Relaxed crystal structures

Mg2NiPt9 (P4/mmm), relaxed in r2SCAN:
{"group": "P4/mmm", "cell": {"a": 3.903, "c": 11.707}, "sites": [["Mg", "2g", 0, 0, 0.3318], ["Ni", "1a", 0, 0, 0], ["Pt", "1c", 0.5, 0.5, 0], ["Pt", "2e", 0, 0.5, 0.5], ["Pt", "2h", 0.5, 0.5, 0.331], ["Pt", "4i", 0, 0.5, 0.1614]]}

Na6Mg7Pt16 (Fm-3m), relaxed in r2SCAN:
{"group": "Fm-3m", "cell": {"a": 12.744}, "sites": [["Na", "24e", 0.205, 0, 0], ["Mg", "4b", 0.5, 0.5, 0.5], ["Mg", "24d", 0, 0.25, 0.25], ["Pt", "32f", 0.1736, 0.1736, 0.1736], ["Pt", "32f", 0.3809, 0.3809, 0.3809]]}

Ca6Mg7Pt16 (Fm-3m), relaxed in r2SCAN:
{"group": "Fm-3m", "cell": {"a": 12.858}, "sites": [["Ca", "24e", 0.2157, 0, 0], ["Mg", "4b", 0.5, 0.5, 0.5], ["Mg", "24d", 0, 0.25, 0.25], ["Pt", "32f", 0.1692, 0.1692, 0.1692], ["Pt", "32f", 0.379, 0.379, 0.379]]}

Na2MgPt3 (P63/mmc), relaxed in r2SCAN:
{"group": "P6_3/mmc", "cell": {"a": 5.432, "c": 8.464}, "sites": [["Na", "4f", "1/3", "2/3", 0.0746], ["Mg", "2a", 0, 0, 0], ["Pt", "6h", 0.8298, 0.6596, 0.25]]}

MgPt3Cu2 (Cmmm), relaxed in r2SCAN:
{"group": "Cmmm", "cell": {"a": 11.818, "b": 3.927, "c": 3.632}, "sites": [["Mg", "2a", 0, 0, 0], ["Cu", "4g", 0.3313, 0, 0], ["Pt", "2c", 0.5, 0, 0.5], ["Pt", "4h", 0.1696, 0, 0.5]]}

MgNiPt2 (P4/mmm), relaxed in r2SCAN:
{"group": "P4/mmm", "cell": {"a": 3.938, "c": 3.644}, "sites": [["Mg", "1a", 0, 0, 0], ["Ni", "1c", 0.5, 0.5, 0], ["Pt", "2e", 0, 0.5, 0.5]]}
